Relaxed structures from a DFT study of these cases:
- a Si dangling bond (backed by one Ge, one O and one Si) with added O near the interface of HfO2/SiO2 on Si0.75Ge0.25(001) strained to Si
- a Si dangling bond (backed by one Ge, one O and one Si) near the interface of HfO2/SiO2 on Si0.75Ge0.25(001) strained to Si

They can include metastable forms and reference structures, such as a clean host or a free molecule. Learned potentials proposed many of the starting structures, and made any amorphous part.

A periodic cell (Ge22H3Hf33O131Si100, charge +1), relaxed in r2SCAN:
289
Lattice="10.8885 0 0 0 10.8885 0 1.0626 -0.3853 38.1647" pbc="T T T"
O 2.829 2.788 0.103
O 8.297 8.16 0.149
Si 4.041 3.878 0.235
Si 9.47 9.287 0.211
Si 1.58 1.77 0.34
Si 1.99 7.075 0.303
Si 4.056 9.415 0.305
Si 7.196 6.998 0.413
Si 7.495 1.822 0.498
Si 9.131 3.597 0.506
Si 0.233 8.152 1.518
Ge 2.81 0.081 1.568
Si 5.666 2.79 1.625
Ge 5.577 8.2 1.648
Si 8.507 0.071 1.65
Si 3.062 5.526 1.653
Ge 0.055 2.778 1.785
Ge 8.289 5.412 1.759
Si 4.28 1.399 2.963
Ge 1.545 4.239 3.021
Si 9.794 6.813 2.99
Si 1.502 9.543 2.994
Ge 7.007 9.638 2.99
Si 4.32 6.83 3.131
Si 9.75 1.317 3.196
Si 6.898 4.111 3.156
Si 5.599 0.066 4.402
Ge 2.918 2.761 4.385
Si 2.896 8.224 4.396
Ge 8.387 8.186 4.376
Si 0.24 -0.022 4.495
Si 8.328 2.736 4.454
Si 0.189 5.535 4.469
Si 5.632 5.495 4.538
Si 1.569 1.393 5.831
Si 6.958 1.395 5.791
Si 4.241 4.132 5.816
Si 9.715 4.118 5.81
Si 1.55 6.89 5.796
Si 9.722 9.548 5.808
Si 4.267 9.573 5.799
Si 7.022 6.855 5.851
Ge 8.339 0.029 7.177
Si 2.946 0.071 7.198
Ge 5.596 2.751 7.186
Si 11.074 2.752 7.195
Ge 2.885 5.505 7.196
Si 8.393 5.5 7.201
Si 5.636 8.217 7.198
Ge 11.054 8.193 7.22
Si 4.265 1.403 8.621
Si 9.717 1.393 8.578
Si 1.511 4.134 8.583
Ge 6.987 4.153 8.588
Si 4.293 6.844 8.582
Si 9.706 6.825 8.632
Ge 1.545 9.627 8.606
Si 6.989 9.557 8.598
Si 2.907 2.823 9.937
Si 5.668 0.058 9.958
Si 11.015 0.06 10.009
Ge 8.35 2.732 10.002
Si 5.616 5.503 9.993
Si 11.064 5.472 9.996
Ge 2.928 8.196 9.99
Si 8.347 8.202 9.981
Si 1.509 1.498 11.251
Si 6.978 6.858 11.346
Si 4.342 9.589 11.3
Si 6.982 1.367 11.424
Si 4.268 4.138 11.38
Si 9.68 4.15 11.363
Si 1.525 6.829 11.376
Si 9.677 9.539 11.415
Ge 2.915 0.114 12.524
Ge 11.035 2.794 12.735
Si 2.975 5.596 12.74
Si 8.324 0 12.825
Si 5.61 2.747 12.766
Ge 8.284 5.468 12.78
Ge 5.668 8.244 12.768
Si 11.074 8.171 12.779
Si 1.627 9.614 13.923
Si 4.282 1.302 14.064
Si 9.742 1.319 14.125
Ge 1.701 4.135 14.078
Si 6.881 4.097 14.21
Si 9.634 6.896 14.191
Si 4.237 6.965 14.199
Ge 6.985 9.594 14.378
Si 2.703 2.426 15.3
Si 8.539 2.868 15.348
Si 0.528 0.177 15.36
Si 3.269 8.798 15.37
Si 5.033 10.456 15.445
Si 5.772 5.786 15.497
O 1.099 5.127 15.552
Si 8.133 7.9 15.638
O 1.548 1.381 15.799
Si 10.442 5.407 15.821
O 9.585 4.044 15.877
O 7.002 6.769 15.963
O 8.057 2.065 16.691
O 3.189 3.167 16.654
H 5.265 0.026 16.844
O 2.515 8.65 16.847
O 11.199 10.228 16.765
O 5.013 5.454 16.903
O 8.888 8.073 17.111
O 10.224 5.806 17.671
Si 1.313 9.336 17.701
O 6.442 3.593 17.962
Si 7.772 2.698 18.154
Si 2.641 3.276 18.168
O 1.078 3.816 18.231
Si 9.84 7.446 18.25
Si 5.269 4.665 18.284
O 11.276 8.143 18.311
O 9.179 3.467 18.57
Si 10.519 4.381 18.709
O 2.742 1.815 18.814
O 3.808 4.193 18.845
O 1.961 10.19 18.901
O 7.33 1.577 19.194
O 5.944 5.563 19.446
Si 2.084 0.684 19.747
O 9.116 7.47 19.702
O 0.586 1.233 20.066
O 6.636 10.068 20.115
O 10.617 4.902 20.204
Si 7.502 0.536 20.411
O 9.111 0.272 20.472
Si 6.388 5.176 20.96
O 2.929 0.49 21.095
Si 10.348 1.014 21.182
O 7.845 4.54 21.217
Si 9.269 7.917 21.294
Hf 6.003 8.796 21.472
O 5.305 4.126 21.587
O 10.443 8.907 21.561
O 6.376 6.649 21.654
O 7.118 1.15 21.839
O 3.275 5.726 21.802
Hf 9.747 4.468 21.93
O 10.027 2.435 21.971
O 4.145 8.215 21.989
O 7.919 8.528 22.073
O 9.387 6.565 22.228
O 2.883 3.105 22.325
Si 3.911 4.338 22.349
O 1.557 7.651 22.287
O 10.897 0.232 22.492
Si 3.03 7.159 22.501
O 5.396 10.26 22.742
Hf 3.169 1.004 22.994
O 11.314 4.779 23.239
Hf 0.68 9.196 23.223
Hf 7.604 6.619 23.447
O 2.553 9.915 23.448
Hf 6.589 0.824 23.726
O 1.561 1.779 23.837
O 4.93 1.953 23.756
O 3.852 4.588 23.998
O 8.881 4.835 24.038
O 6.491 5.008 23.96
Hf 10.422 1.508 24.12
O 8.412 1.97 24.148
O 5.902 7.616 24.148
O 3.368 7.195 24.175
Hf 1.851 3.799 24.307
Hf 4.437 9.169 24.278
O 11.457 7.81 24.772
Hf 10.435 6.01 24.853
O 8.729 7.429 24.91
O 10.642 10.581 24.889
Hf 5.055 5.919 25.124
O 6.209 10.129 25.066
O 3.709 0.327 25.179
Hf 7.515 3.596 25.152
O 11.009 3.062 25.395
O 1.389 5.465 25.572
O 6.602 1.658 25.714
Hf 4.561 2.192 25.892
O 2.722 2.979 26.024
O 5.599 4.004 26.059
Hf 2.153 7.298 26.143
O 3.718 8.752 26.171
O 6.7 6.263 26.462
O 3.76 6.01 26.639
O 9.802 5.981 26.728
O 8.6 9.751 26.666
Hf 6.813 -0.269 26.935
Hf 8.305 7.57 26.92
Hf 10.519 10.399 26.941
O 1.458 0.756 26.994
O 8.007 3.747 27.042
O 1.282 9.098 27.003
Hf 3.016 10.452 27.047
O 9.926 1.438 27.174
Hf 0.942 2.695 27.303
O 4.698 0.85 27.49
O 6.504 8.785 27.715
Hf 6.517 4.899 28.033
O 1.934 6.874 28.199
O 9.982 7.929 28.15
O 10.398 3.901 28.34
O 7.273 1.116 28.352
Hf 8.882 2.482 28.527
O 2.256 3.763 28.454
O 4.918 3.628 28.567
Hf 3.377 5.453 28.631
O 8.035 6.16 28.677
Hf 9.967 5.843 28.89
O 5.227 6.359 28.989
O 2.773 9.701 29.003
O 10.623 10.316 29.023
Hf 0.839 8.497 29.124
Hf 5.605 1.862 29.365
O 0.927 1.853 29.49
O 7.306 3.463 29.548
Hf 5.768 8.301 29.546
O 5.409 10.462 29.803
O 3.733 1.491 30.042
O 11.068 6.929 30.256
O 9.284 1.87 30.418
Hf 2.357 2.955 30.35
O 2.903 5.098 30.516
O 7.382 8.183 30.526
Hf 10.903 0.477 30.736
Hf 3.603 10.343 30.664
O 9.544 4.657 30.878
O 4.398 8.452 31.035
O 0.932 9.35 31.032
O 5.854 2.5 31.389
Hf 7.935 3.24 31.546
O 1.949 0.852 31.75
O 1.058 3.679 31.8
Si 10.58 4.498 32.101
Si 7.713 8.393 32.094
O 3.507 3.376 32.215
O 7.076 4.92 32.229
Hf 11.167 7.864 32.298
O 9.884 0.082 32.426
O 2.396 7.205 32.411
O 9.176 7.834 32.356
O 7.466 9.943 32.463
Hf 2.518 5.178 32.61
Si 4.835 2.597 32.668
O 7.812 1.699 32.773
O 11.238 5.808 32.765
O 3.215 9.833 32.845
O 6.5 7.582 32.912
O 4.263 1.115 33.039
Si 8.41 0.238 33.074
Si 2.751 0.472 33.141
O 4.723 5.936 33.089
Hf 4.055 7.945 33.117
O 9.755 3.586 33.204
Si 6.373 5.929 33.244
O 5.436 3.318 34.004
O 11.194 8.713 34.09
O 1.927 0.778 34.46
O 2.435 5.187 34.572
O 8.262 0.062 34.699
O 7.179 5.83 34.661
Si 9.974 3.433 34.868
O 3.413 7.598 34.971
O 11.501 2.881 35.21
O 8.782 2.505 35.406
O 9.634 4.91 35.414
O 9.252 7.465 35.402
O 3.483 2.538 35.487
Si 5.109 2.794 35.532
Si 10.752 8.132 35.523
Si 1.95 1.959 35.584
Si 8.483 6.055 35.617
Si 2.434 6.437 35.598
Si 7.802 1.237 35.709
O 6.19 1.562 35.664
O 11.816 6.968 35.882
O 5.439 3.784 36.792
O 10.81 9.203 36.778
O 1.847 1.277 37.053
O 2.844 5.872 37.072
O 7.873 5.981 37.123
O 8.123 0.782 37.218
H 5.774 9.609 37.268
H 10.695 3.652 37.354
O 4.002 7.934 37.992

A periodic cell (Ge22H3Hf33O131Si100, net moment 1 μB), relaxed in r2SCAN:
289
Lattice="10.8885 0 0 0 10.8885 0 1.0626 -0.3853 38.1647" pbc="T T T"
O 2.837 2.765 0.087
O 8.304 8.137 0.134
Si 4.043 3.863 0.222
Si 9.471 9.271 0.198
Si 1.588 1.749 0.326
Si 1.993 7.056 0.289
Si 4.064 9.389 0.277
Si 7.199 6.98 0.399
Si 7.497 1.802 0.484
Si 9.137 3.571 0.484
Ge 2.82 0.055 1.539
Si 0.238 8.137 1.496
Si 8.509 0.052 1.634
Si 5.672 2.773 1.607
Si 3.063 5.506 1.637
Ge 5.581 8.179 1.628
Ge 8.296 5.388 1.732
Ge 0.06 2.753 1.765
Si 4.287 1.374 2.932
Ge 1.55 4.211 2.993
Si 9.801 6.789 2.955
Si 1.512 9.521 2.967
Ge 7.013 9.613 2.964
Si 6.908 4.091 3.132
Si 4.327 6.806 3.108
Si 9.758 1.293 3.174
Ge 8.394 8.157 4.343
Si 5.604 0.04 4.369
Ge 2.924 2.733 4.354
Si 8.337 2.713 4.427
Si 0.192 5.506 4.431
Si 2.902 8.198 4.368
Si 5.642 5.471 4.512
Si 0.25 10.841 4.468
Si 6.966 1.365 5.749
Si 1.58 1.365 5.8
Si 4.249 4.101 5.78
Si 9.726 4.096 5.777
Si 7.033 6.829 5.819
Si 1.556 6.851 5.751
Si 4.277 9.547 5.763
Si 9.731 9.515 5.77
Ge 8.343 -0.003 7.133
Ge 5.601 2.713 7.144
Si 2.958 0.039 7.165
Si 0.201 2.731 7.157
Ge 2.893 5.476 7.158
Si 8.401 5.472 7.17
Ge 11.059 8.145 7.171
Si 5.647 8.193 7.162
Si 9.724 1.367 8.515
Si 1.534 4.099 8.55
Ge 6.988 4.117 8.534
Si 4.302 6.817 8.534
Ge 1.562 9.564 8.539
Si 4.284 1.365 8.588
Si 9.713 6.797 8.6
Si 6.995 9.534 8.561
Si 5.676 0.021 9.944
Si 11.024 0.003 9.906
Ge 8.343 2.689 9.945
Si 2.94 2.788 9.909
Si 5.615 5.464 9.938
Si 8.35 8.184 9.947
Si 11.086 5.442 9.953
Ge 2.95 8.167 9.956
Si 1.546 1.383 11.132
Si 9.688 4.099 11.275
Si 1.552 6.799 11.33
Si 6.96 6.83 11.274
Si 4.359 9.546 11.294
Si 6.991 1.337 11.401
Si 4.301 4.111 11.362
Si 9.687 9.549 11.351
Ge 2.932 0.085 12.528
Ge 11.048 2.649 12.56
Si 2.964 5.524 12.718
Ge 8.308 5.465 12.68
Si 11.08 8.175 12.681
Si 8.333 -0.021 12.81
Si 5.655 2.729 12.773
Ge 5.663 8.169 12.768
Ge 1.544 4.067 13.883
Si 1.626 9.567 13.902
Si 9.715 6.83 14.029
Si 4.271 1.322 14.07
Si 9.764 1.32 14.088
Si 6.989 4.098 14.168
Si 4.213 6.893 14.213
Ge 7.03 9.51 14.343
Si 0.532 0.154 15.327
Si 2.617 2.499 15.252
Si 8.745 3.006 15.344
Si 10.972 5.298 15.306
Si 3.233 8.74 15.389
Si 5.037 10.402 15.401
Si 5.835 5.745 15.459
Si 8.268 7.805 15.636
O 1.556 1.361 15.749
O 9.852 4.145 15.793
O 7.06 6.743 15.882
O 0.969 6.163 16.24
O 3.071 3.285 16.587
O 8.19 2.225 16.667
O 11.18 10.224 16.728
H 5.297 -0.043 16.801
O 5.127 5.388 16.879
O 2.517 8.709 16.879
O 8.919 8.05 17.118
Si 1.269 9.346 17.715
Si 2.591 3.376 18.134
O 6.483 3.545 18.08
Si 7.87 2.712 18.18
O 9.971 5.879 18.228
O 1.062 3.933 18.259
Si 5.316 4.644 18.292
Si 9.799 7.475 18.373
O 11.214 8.25 18.432
O 2.698 1.891 18.748
O 9.242 3.434 18.689
O 3.829 4.21 18.802
Si 10.512 4.473 18.83
O 1.93 10.266 18.874
O 7.453 1.474 19.109
O 5.942 5.58 19.457
Si 2.062 0.764 19.697
O 8.993 7.753 19.794
O 0.569 1.307 20.067
O 6.67 10.062 20.144
Si 7.535 0.538 20.411
O 10.751 4.71 20.405
O 9.132 0.259 20.605
O 2.927 0.574 21.045
Si 6.383 5.184 20.968
Si 10.39 1.039 21.223
O 7.828 4.527 21.239
Si 9.188 7.99 21.387
Hf 5.995 8.793 21.471
O 5.279 4.151 21.598
O 6.376 6.655 21.677
O 7.072 1.209 21.8
O 3.248 5.753 21.827
O 10.353 8.953 21.765
Hf 9.714 4.463 21.992
O 10.021 2.413 22.079
O 4.144 8.227 22.056
O 9.314 6.577 22.24
O 7.847 8.566 22.223
O 2.844 3.139 22.332
O 1.544 7.693 22.314
Si 3.884 4.36 22.354
O 11.049 0.28 22.499
Si 3.006 7.179 22.534
O 5.392 10.271 22.735
Hf 3.139 1.03 22.952
O 11.287 4.815 23.314
Hf 0.688 9.231 23.289
Hf 7.577 6.632 23.495
O 2.581 9.951 23.455
Hf 6.573 0.846 23.689
O 4.898 1.953 23.743
O 1.584 1.812 23.903
O 3.836 4.594 24.013
O 6.464 5.002 23.982
Hf 10.428 1.536 24.119
O 8.854 4.861 24.118
O 8.4 1.976 24.17
O 3.339 7.199 24.211
O 5.875 7.608 24.208
Hf 1.84 3.825 24.335
Hf 4.435 9.186 24.282
O 11.457 7.823 24.825
Hf 10.425 6.027 24.897
O 10.627 10.595 24.894
O 8.725 7.448 24.951
O 6.215 10.142 25.049
Hf 5.034 5.917 25.145
O 3.71 0.334 25.221
Hf 7.498 3.601 25.173
O 10.99 3.071 25.421
O 1.373 5.474 25.634
O 6.573 1.664 25.707
Hf 4.536 2.194 25.879
O 2.71 3.006 26.062
O 5.583 4.006 26.094
Hf 2.151 7.312 26.169
O 3.71 8.768 26.189
O 6.694 6.265 26.486
O 3.755 6.017 26.671
O 8.597 9.761 26.684
O 9.781 5.987 26.772
Hf 6.813 -0.252 26.912
Hf 8.291 7.579 26.943
Hf 10.515 10.412 26.946
O 1.448 0.769 27.009
O 1.274 9.113 27.029
O 7.989 3.748 27.068
Hf 3.014 10.468 27.061
O 9.917 1.445 27.191
Hf 0.931 2.709 27.313
O 4.683 0.885 27.514
O 6.486 8.809 27.715
Hf 6.501 4.907 28.051
O 1.937 6.896 28.232
O 9.966 7.936 28.182
O 7.258 1.123 28.351
O 10.382 3.904 28.363
Hf 8.868 2.486 28.534
O 2.231 3.783 28.48
O 4.895 3.66 28.616
Hf 3.371 5.463 28.65
O 8.015 6.161 28.711
Hf 9.947 5.845 28.908
O 5.215 6.38 29.009
O 2.763 9.711 29.025
O 10.612 10.325 29.033
Hf 0.826 8.503 29.135
Hf 5.589 1.87 29.359
O 0.915 1.857 29.509
Hf 5.756 8.319 29.544
O 7.289 3.457 29.562
O 5.4 10.474 29.819
O 3.72 1.497 30.057
O 11.059 6.928 30.275
O 9.267 1.87 30.432
Hf 2.348 2.959 30.356
O 2.896 5.104 30.54
O 7.373 8.195 30.523
Hf 10.89 0.48 30.741
Hf 3.597 10.351 30.676
O 9.526 4.655 30.896
O 4.394 8.458 31.048
O 0.912 9.351 31.045
O 5.842 2.492 31.397
Hf 7.918 3.231 31.548
O 1.938 0.845 31.76
O 1.045 3.678 31.81
Si 10.565 4.492 32.112
Si 7.699 8.395 32.092
O 3.491 3.369 32.229
O 7.062 4.917 32.226
Hf 11.152 7.857 32.293
O 9.871 0.081 32.434
O 2.38 7.202 32.417
O 9.159 7.833 32.363
O 7.449 9.942 32.466
Hf 2.501 5.173 32.611
Si 4.822 2.59 32.669
O 7.796 1.696 32.79
O 11.221 5.802 32.781
O 6.488 7.58 32.908
O 3.203 9.826 32.86
O 4.251 1.108 33.048
Si 8.397 0.234 33.075
Si 2.739 0.464 33.147
O 4.712 5.931 33.093
Hf 4.042 7.94 33.112
O 9.745 3.573 33.212
Si 6.361 5.927 33.238
O 5.429 3.311 34.003
O 11.188 8.709 34.089
O 1.913 0.769 34.465
O 2.425 5.174 34.576
O 8.25 0.048 34.7
O 7.172 5.826 34.654
Si 9.964 3.421 34.871
O 3.405 7.589 34.974
O 11.492 2.874 35.212
O 8.775 2.492 35.416
O 9.624 4.9 35.417
O 9.247 7.456 35.397
O 3.474 2.532 35.485
Si 5.101 2.786 35.527
Si 10.747 8.123 35.516
Si 1.942 1.953 35.581
Si 8.475 6.047 35.607
Si 2.426 6.427 35.593
Si 7.791 1.224 35.706
O 6.179 1.553 35.665
O 11.809 6.96 35.883
O 5.435 3.779 36.782
O 10.804 9.198 36.768
O 1.844 1.263 37.046
O 2.835 5.85 37.065
O 7.86 5.972 37.111
O 8.111 0.757 37.212
H 5.781 9.578 37.237
H 10.703 3.628 37.335
O 4.012 7.906 37.97

A periodic cell (Ge22H3Hf33O131Si100, charge +1), relaxed in r2SCAN:
289
Lattice="10.8885 0 0 0 10.8885 0 1.0626 -0.3853 38.1647" pbc="T T T"
O 2.838 2.767 0.108
Si 4.044 3.866 0.212
O 8.307 8.139 0.155
Si 9.473 9.273 0.188
Si 1.586 1.752 0.317
Si 1.994 7.055 0.275
Si 4.068 9.393 0.265
Si 7.201 6.979 0.389
Si 7.499 1.803 0.469
Si 9.142 3.574 0.472
Ge 2.822 0.056 1.537
Si 0.242 8.139 1.492
Si 8.511 0.056 1.629
Si 5.676 2.777 1.602
Si 3.063 5.507 1.635
Ge 5.583 8.182 1.626
Ge 8.299 5.385 1.73
Ge 0.058 2.756 1.766
Si 4.289 1.377 2.921
Si 9.805 6.789 2.943
Ge 1.55 4.213 2.985
Si 1.513 9.522 2.96
Ge 7.014 9.616 2.954
Si 6.909 4.091 3.128
Si 4.328 6.808 3.1
Si 9.758 1.295 3.171
Ge 8.396 8.158 4.341
Si 5.605 0.042 4.368
Ge 2.926 2.734 4.353
Si 8.338 2.715 4.428
Si 0.189 5.506 4.432
Si 2.903 8.2 4.366
Si 5.642 5.473 4.509
Si 0.252 10.842 4.466
Si 6.967 1.364 5.744
Si 1.558 6.851 5.744
Si 1.581 1.366 5.795
Si 4.25 4.103 5.774
Si 9.726 4.096 5.774
Si 7.035 6.83 5.812
Si 4.278 9.548 5.757
Si 9.733 9.515 5.763
Ge 8.343 -0.006 7.135
Ge 5.602 2.712 7.147
Si 2.959 0.04 7.164
Si 0.202 2.731 7.158
Ge 2.893 5.474 7.161
Si 8.4 5.473 7.171
Ge 11.059 8.146 7.173
Si 5.649 8.194 7.161
Si 9.723 1.365 8.509
Si 1.535 4.098 8.549
Ge 6.988 4.117 8.531
Si 4.305 6.818 8.528
Ge 1.564 9.564 8.534
Si 4.285 1.364 8.585
Si 9.713 6.797 8.597
Si 6.994 9.532 8.559
Si 5.676 0.019 9.949
Si 11.023 0.002 9.912
Si 2.942 2.788 9.912
Si 5.616 5.464 9.946
Ge 8.341 2.685 9.95
Si 11.086 5.442 9.957
Ge 2.949 8.165 9.959
Si 8.351 8.184 9.95
Si 1.552 1.377 11.129
Si 9.687 4.096 11.27
Si 1.553 6.799 11.328
Si 6.961 6.831 11.274
Si 4.36 9.54 11.291
Si 6.989 1.334 11.404
Si 4.303 4.107 11.364
Si 9.686 9.547 11.352
Ge 2.929 0.078 12.542
Ge 11.048 2.642 12.57
Si 2.965 5.526 12.722
Ge 8.307 5.459 12.696
Si 11.081 8.173 12.685
Si 8.332 -0.024 12.814
Si 5.657 2.729 12.782
Ge 5.663 8.164 12.78
Ge 1.547 4.062 13.873
Si 1.624 9.56 13.909
Si 9.715 6.829 14.026
Si 4.271 1.32 14.071
Si 9.764 1.312 14.09
Si 6.988 4.094 14.18
Si 4.208 6.892 14.22
Ge 7.028 9.509 14.342
Si 0.529 0.147 15.341
Si 2.61 2.501 15.267
Si 10.979 5.294 15.314
Si 8.749 2.997 15.36
Si 3.226 8.736 15.404
Si 5.037 10.405 15.412
Si 5.83 5.743 15.475
O 1.549 1.361 15.743
Si 8.273 7.798 15.653
O 9.864 4.138 15.781
O 7.061 6.741 15.872
O 1.005 6.174 16.201
O 3.065 3.291 16.591
O 8.199 2.212 16.674
O 11.18 10.216 16.733
H 5.31 -0.04 16.807
O 5.116 5.399 16.887
O 2.515 8.709 16.887
O 8.923 8.046 17.123
Si 1.268 9.345 17.735
O 6.486 3.552 18.042
Si 2.589 3.375 18.147
Si 7.866 2.712 18.189
O 9.984 5.874 18.203
O 1.061 3.937 18.255
Si 5.318 4.642 18.299
Si 9.801 7.466 18.388
O 11.215 8.241 18.433
O 2.693 1.885 18.74
O 9.24 3.437 18.68
O 3.832 4.205 18.804
Si 10.511 4.474 18.84
O 1.929 10.269 18.88
O 7.432 1.484 19.115
O 5.953 5.572 19.457
Si 2.062 0.767 19.71
O 8.991 7.737 19.797
O 0.569 1.311 20.068
O 6.667 10.063 20.142
Si 7.53 0.538 20.416
O 10.746 4.721 20.406
O 9.131 0.269 20.586
O 2.933 0.576 21.048
Si 6.388 5.186 20.977
Si 10.385 1.042 21.223
O 7.831 4.524 21.234
Si 9.188 7.991 21.392
Hf 5.994 8.799 21.48
O 5.28 4.153 21.596
O 6.382 6.659 21.675
O 10.36 8.954 21.746
O 7.075 1.206 21.805
O 3.249 5.753 21.824
Hf 9.713 4.464 22.004
O 4.143 8.226 22.044
O 10.018 2.418 22.075
O 9.314 6.579 22.243
O 7.851 8.573 22.224
O 2.848 3.138 22.331
O 1.543 7.693 22.31
Si 3.885 4.361 22.355
O 11.036 0.28 22.498
Si 3.006 7.18 22.53
O 5.385 10.277 22.738
Hf 3.144 1.032 22.962
O 11.289 4.817 23.313
Hf 0.686 9.229 23.284
Hf 7.577 6.639 23.502
O 2.578 9.951 23.453
Hf 6.574 0.847 23.698
O 4.9 1.958 23.748
O 1.581 1.812 23.899
O 3.836 4.597 24.012
O 6.465 5.007 23.979
Hf 10.427 1.535 24.123
O 8.855 4.862 24.114
O 8.399 1.978 24.17
O 3.339 7.202 24.207
O 5.873 7.614 24.202
Hf 1.841 3.826 24.336
Hf 4.43 9.189 24.286
O 11.457 7.822 24.82
Hf 10.425 6.028 24.899
O 10.627 10.594 24.893
O 8.728 7.45 24.953
Hf 5.033 5.92 25.143
O 6.213 10.144 25.051
O 3.708 0.337 25.216
Hf 7.497 3.603 25.173
O 10.99 3.073 25.419
O 1.374 5.475 25.634
O 6.574 1.665 25.711
Hf 4.537 2.198 25.884
O 2.709 3.007 26.061
O 5.582 4.009 26.091
Hf 2.15 7.313 26.167
O 3.709 8.77 26.189
O 6.694 6.266 26.483
O 3.754 6.02 26.669
O 8.595 9.762 26.683
O 9.78 5.985 26.773
Hf 6.811 -0.254 26.915
Hf 8.289 7.58 26.945
Hf 10.513 10.413 26.945
O 1.445 0.77 27.009
O 1.271 9.113 27.027
O 7.988 3.749 27.067
Hf 3.011 10.47 27.059
O 9.914 1.446 27.188
Hf 0.928 2.71 27.311
O 4.681 0.884 27.514
O 6.487 8.805 27.716
Hf 6.499 4.907 28.048
O 1.933 6.895 28.23
O 9.964 7.935 28.182
O 7.257 1.12 28.353
O 10.38 3.902 28.365
Hf 8.866 2.485 28.532
O 2.23 3.782 28.479
O 4.893 3.656 28.61
Hf 3.367 5.463 28.646
O 8.013 6.161 28.711
Hf 9.944 5.845 28.906
O 5.213 6.377 29.008
O 2.76 9.709 29.021
O 10.609 10.325 29.032
Hf 0.825 8.503 29.131
Hf 5.586 1.869 29.355
O 0.913 1.856 29.51
Hf 5.757 8.316 29.543
O 7.285 3.456 29.561
O 5.396 10.467 29.815
O 3.72 1.494 30.06
O 11.056 6.929 30.277
O 9.263 1.868 30.433
Hf 2.347 2.957 30.353
O 2.895 5.104 30.539
O 7.373 8.193 30.525
Hf 10.887 0.48 30.738
Hf 3.593 10.348 30.671
O 9.522 4.653 30.898
O 4.392 8.455 31.049
O 0.914 9.352 31.043
O 5.843 2.487 31.397
Hf 7.916 3.228 31.543
O 1.937 0.845 31.763
O 1.045 3.678 31.809
Si 10.565 4.492 32.111
Si 7.697 8.396 32.092
O 3.491 3.37 32.229
O 7.063 4.914 32.229
Hf 11.149 7.855 32.283
O 9.87 0.079 32.435
O 2.377 7.202 32.419
O 9.157 7.837 32.371
O 7.444 9.944 32.466
Hf 2.499 5.173 32.602
Si 4.82 2.589 32.665
O 7.798 1.7 32.8
O 11.218 5.802 32.782
O 6.486 7.58 32.91
O 3.205 9.826 32.863
Si 8.396 0.235 33.071
Si 2.739 0.464 33.145
O 4.25 1.112 33.061
O 4.71 5.93 33.095
Hf 4.043 7.94 33.105
O 9.748 3.572 33.216
Si 6.359 5.927 33.234
O 5.428 3.312 34.002
O 11.194 8.704 34.088
O 1.914 0.77 34.467
O 2.419 5.17 34.575
O 8.251 0.046 34.7
O 7.17 5.827 34.655
Si 9.965 3.421 34.867
O 3.406 7.589 34.977
O 11.491 2.876 35.224
O 8.781 2.492 35.43
O 9.624 4.897 35.425
O 9.25 7.455 35.408
O 3.474 2.533 35.502
Si 5.101 2.786 35.519
Si 10.752 8.119 35.509
Si 1.941 1.955 35.575
Si 8.476 6.045 35.599
Si 2.427 6.426 35.583
Si 7.792 1.225 35.697
O 6.18 1.557 35.673
O 11.813 6.963 35.901
O 5.434 3.78 36.781
O 10.801 9.2 36.766
O 1.841 1.266 37.048
O 2.839 5.846 37.061
O 7.861 5.972 37.11
O 8.107 0.752 37.211
H 5.784 9.583 37.228
H 10.722 3.645 37.335
O 4.016 7.907 37.975
